Relaxed structures from a DFT study of an O vacancy holding one H in amorphous InGaZnO4 of low density (4.75 g/cm³)

They can include metastable forms and reference structures, such as a clean host or a free molecule. Learned potentials proposed many of the starting structures, and made any amorphous part.

A periodic cell (Ga24HIn24O95Zn24, charge +1), relaxed in r2SCAN:
168
Lattice="13.9141 0 0 0 13.9141 0 0 0 13.9141" pbc="T T T"
In 11.023 0.35 0.016
Zn 7.697 13.733 0.065
O 11.896 2.18 0.18
O 11.059 8.713 0.212
O 6.289 9.054 0.263
Zn 4.78 1.467 0.422
O 3.92 5.992 0.372
O 6.805 1.541 0.544
Zn 2.294 10.353 0.473
In 7.294 7.217 0.606
In 13.233 8.344 0.573
O 4.082 13.627 0.639
O 1.558 8.336 0.726
In 11.125 10.848 0.691
O 6.704 12.243 0.674
O 9.037 10.739 1.065
Zn 9.077 4.77 1.174
O 13.124 10.371 1.186
O 11.074 4.294 1.48
O 4.864 3.178 1.598
Zn 2.801 7.026 1.564
Ga 5.155 12.49 1.607
O 8.992 6.618 1.754
Zn 10.366 7.957 1.952
Zn 5.526 9.068 2.014
O 10.985 0.393 2.098
Zn 6.665 2.604 2.158
O 12.329 7.426 2.311
O 2.092 10.932 2.299
In 11.486 2.392 2.388
Zn 11.947 5.581 2.458
O 7.944 4.125 2.598
O 6.311 7.346 2.551
O 3.799 8.401 2.77
O 5.008 10.842 2.773
O 10.896 11.567 2.813
Ga 9.169 10.826 2.889
In 0.096 11.132 2.89
Zn 4.095 4.108 3.064
O 2.916 5.722 3.086
Zn 7.61 6.018 3.259
O 9.625 9.108 3.306
O 5.582 13.336 3.271
O 13.261 2.49 3.423
Ga 3.3 10.103 3.396
O 13.446 13.046 3.366
Ga 11.566 13.146 3.396
O 7.01 1.955 3.956
O 10.095 2.606 4.002
In 4.735 6.944 4.072
O 7.937 11.463 4.07
Ga 6.125 11.762 4.059
Ga 8.373 3.216 4.163
O 5.649 5.074 4.252
O 12.389 5.311 4.258
O 3.895 2.808 4.538
Zn 12.705 7.244 4.477
Ga 1.855 5.814 4.637
O 0.758 7.298 4.619
In 5.272 1.169 4.734
O 13.867 10.144 4.676
In 13.621 0.839 4.766
Ga 13.202 3.794 4.818
O 8.501 6.674 4.79
O 11.642 0.08 5.025
O 1.059 4.254 5.114
O 2.852 9.708 5.096
In 9.509 8.364 5.21
Ga 1.187 8.932 5.316
O 5.498 11.003 5.617
O 1.444 1.083 5.717
O 8.176 4.107 5.725
O 3.373 6.109 5.686
O 11.482 8.056 5.676
In 10.708 1.767 5.825
Zn 2.19 2.802 5.765
O 4.298 13.659 5.809
O 5.734 7.48 5.942
O 12.593 2.557 6.041
In 4.709 4.251 5.985
Zn 8.362 11.437 6.042
In 7.358 6.041 6.34
Zn 13.866 11.398 6.273
O 8.168 9.479 6.387
O 1.619 12.142 6.547
Zn 2.546 13.802 6.743
O 5.666 2.108 6.793
In 5.982 9.346 6.845
Ga 5.333 12.519 6.783
O 7.105 12.832 6.839
O 9.798 12.326 6.883
O 9.066 1.468 6.963
O 1.118 9.079 7.146
In 7.513 2.891 7.225
Zn 3.989 7.102 7.194
Zn 11.996 8.95 7.235
O 3.258 3.454 7.275
In 2.733 10.588 7.344
O 12.463 10.835 7.281
O 6.073 4.838 7.517
O 4.039 8.993 7.708
O 8.585 6.791 7.905
In 8.634 13.64 8.042
Ga 4.295 2.23 8.144
O 4.236 11.87 8.085
Zn 8.545 8.748 8.315
In 10.933 11.52 8.419
O 3.425 0.674 8.457
O 10.323 9.379 8.536
O 8.585 3.709 8.765
O 6.778 9.441 8.796
Ga 0.639 9.091 8.948
O 4.029 6.553 9.02
O 12.851 8.488 8.977
Ga 8.64 5.514 9.208
O 1.577 10.656 9.304
O 7.716 0.772 9.639
O 9.798 12.813 9.628
O 5.099 2.972 9.67
In 5.312 5.125 9.66
Zn 3.534 8.243 9.685
In 4.275 13.231 9.738
O 6.174 12.205 9.825
Ga 11.487 9.137 10.036
Zn 8.146 2.544 10.145
Ga 5.889 10.397 10.07
O 1.541 8.014 10.158
O 7.163 5.768 10.297
O 13.223 5.598 10.414
O 11.628 10.906 10.425
O 4.1 9.922 10.486
O 9.771 5.298 10.649
Zn 11.491 5.976 10.734
Ga 2.455 10.801 10.902
Ga 7.094 13.427 10.852
Ga 0.424 6.757 11.081
O 10.968 7.855 11.19
O 5.463 0.396 11.297
O 3.068 12.514 11.257
Ga 5.446 2.26 11.359
In 10.082 11.916 11.468
O 7.174 3.016 11.706
O 4.772 5.226 11.732
O 6.332 10.11 11.837
In 8.167 5.324 12.073
O 8.068 12.584 12.143
O 1.808 6.415 12.289
O 9.354 10.12 12.297
Ga 3.606 6.352 12.489
O 13.717 8.016 12.473
O 3.702 8.212 12.544
O 1.731 10.197 12.484
H 12.111 4.762 12.641
Ga 9.968 8.422 12.597
Ga 1.687 8.331 12.702
O 4.444 2.606 12.821
Ga 4.912 9.542 12.843
O 8.585 7.277 12.866
Zn 3.804 12.681 12.955
O 11.229 12.384 13.201
O 9.175 0.834 13.319
Zn 8.15 2.436 13.314
O 9.412 3.957 13.322
In 7.635 10.753 13.374
Ga 11.291 3.81 13.528
In 5.107 4.361 13.747
O 6.999 5.235 13.867
O 4.129 10.911 13.852

A periodic cell (Ga24HIn24O95Zn24, charge +1), relaxed in HSE06:
168
Lattice="13.9141 0 0 0 13.9141 0 0 0 13.9141" pbc="T T T"
In 11.034 0.355 0.009
Zn 7.696 13.741 0.073
O 11.912 2.171 0.171
O 11.05 8.749 0.196
O 6.289 9.038 0.255
Zn 4.773 1.475 0.422
O 3.876 5.961 0.362
Zn 2.287 10.321 0.467
O 6.803 1.545 0.551
In 7.294 7.21 0.6
In 13.22 8.362 0.553
O 1.543 8.324 0.715
In 11.12 10.865 0.691
O 6.694 12.244 0.667
O 4.09 13.621 0.652
O 9.033 10.761 1.054
Zn 9.128 4.782 1.198
O 13.108 10.373 1.199
O 11.116 4.283 1.479
O 4.861 3.193 1.593
Zn 2.786 7.009 1.568
Ga 5.177 12.52 1.636
O 8.991 6.63 1.745
Zn 10.377 7.965 1.937
Zn 5.527 9.065 2.006
O 11.021 0.404 2.084
Zn 6.662 2.627 2.155
O 12.334 7.415 2.255
O 2.089 10.914 2.294
In 11.506 2.389 2.386
Zn 12.026 5.573 2.434
O 6.312 7.338 2.542
O 7.966 4.127 2.597
O 3.809 8.392 2.773
O 5.011 10.846 2.778
O 10.883 11.591 2.797
Ga 9.167 10.836 2.877
In 0.107 11.134 2.881
Zn 4.078 4.103 3.068
O 2.893 5.72 3.097
Zn 7.622 6.027 3.254
O 9.635 9.122 3.294
O 5.598 13.332 3.296
O 13.266 2.49 3.431
Ga 3.304 10.096 3.387
O 13.459 13.042 3.358
Ga 11.582 13.152 3.382
O 7.006 1.964 3.953
O 10.101 2.586 3.995
In 4.742 6.942 4.072
O 7.94 11.457 4.07
Ga 6.131 11.751 4.07
Ga 8.383 3.208 4.155
O 5.625 5.074 4.248
O 12.398 5.295 4.25
O 3.906 2.804 4.55
Zn 12.696 7.2 4.55
Ga 1.855 5.821 4.656
O 0.747 7.295 4.665
O 13.882 10.161 4.666
In 13.634 0.837 4.75
In 5.285 1.184 4.755
Ga 13.212 3.789 4.833
O 8.489 6.683 4.799
O 11.665 0.089 5.007
O 1.059 4.26 5.129
O 2.849 9.712 5.081
In 9.492 8.373 5.184
Ga 1.19 8.945 5.315
O 5.524 11.011 5.639
O 1.44 1.079 5.711
O 8.174 4.108 5.709
O 3.381 6.116 5.683
O 11.451 8.061 5.683
In 10.721 1.758 5.813
Zn 2.191 2.8 5.776
O 4.327 13.673 5.823
O 5.742 7.49 5.932
O 12.587 2.557 6.042
In 4.712 4.258 5.985
Zn 8.363 11.443 6.056
In 7.361 6.044 6.346
Zn 13.871 11.384 6.281
O 8.173 9.474 6.38
O 1.621 12.136 6.577
Zn 2.553 13.797 6.74
O 5.688 2.119 6.806
In 5.981 9.344 6.845
Ga 5.346 12.525 6.802
O 9.805 12.324 6.904
O 7.117 12.829 6.88
O 9.091 1.473 6.96
O 1.113 9.106 7.142
In 7.535 2.893 7.205
Zn 4.002 7.108 7.192
Zn 11.959 8.969 7.243
O 3.275 3.452 7.269
O 12.454 10.848 7.289
In 2.733 10.596 7.369
O 6.071 4.854 7.5
O 4.038 9.004 7.696
O 8.566 6.779 7.922
In 8.664 13.649 8.044
Ga 4.31 2.238 8.149
O 4.225 11.892 8.088
Zn 8.542 8.744 8.31
In 10.947 11.535 8.436
O 3.442 0.684 8.465
O 10.312 9.401 8.55
O 8.564 3.701 8.761
O 6.772 9.457 8.786
Ga 0.629 9.084 8.94
O 4.048 6.558 9.015
O 12.839 8.499 8.976
Ga 8.619 5.499 9.216
O 1.577 10.636 9.315
O 7.735 0.751 9.635
O 9.839 12.838 9.636
O 5.095 2.992 9.673
In 5.306 5.13 9.668
Zn 3.512 8.236 9.682
In 4.253 13.235 9.752
O 6.137 12.199 9.852
Ga 11.481 9.146 10.037
Zn 8.164 2.521 10.143
O 1.521 7.988 10.133
Ga 5.88 10.389 10.074
O 7.153 5.747 10.315
O 13.203 5.593 10.404
O 11.618 10.908 10.438
O 4.094 9.91 10.49
O 9.754 5.287 10.649
Zn 11.471 5.985 10.724
Ga 7.077 13.426 10.843
Ga 2.452 10.794 10.91
Ga 0.412 6.741 11.066
O 10.95 7.866 11.185
O 5.46 0.414 11.268
O 3.062 12.506 11.268
Ga 5.45 2.27 11.353
In 10.076 11.924 11.468
O 7.187 2.995 11.699
O 4.742 5.215 11.726
O 6.327 10.094 11.838
In 8.175 5.333 12.082
O 8.06 12.595 12.135
O 1.789 6.407 12.273
O 9.33 10.133 12.282
Ga 3.579 6.334 12.486
O 13.708 7.997 12.473
O 3.693 8.189 12.536
O 1.715 10.173 12.473
H 12.134 4.732 12.63
Ga 9.955 8.443 12.59
Ga 1.672 8.311 12.698
O 4.453 2.611 12.818
Ga 4.908 9.515 12.833
O 8.594 7.277 12.874
Zn 3.784 12.649 12.982
O 11.219 12.392 13.201
O 9.186 0.836 13.346
Zn 8.155 2.433 13.312
O 9.417 3.966 13.342
In 7.624 10.763 13.364
Ga 11.298 3.796 13.523
In 5.092 4.365 13.739
O 6.971 5.253 13.838
O 4.11 10.872 13.829
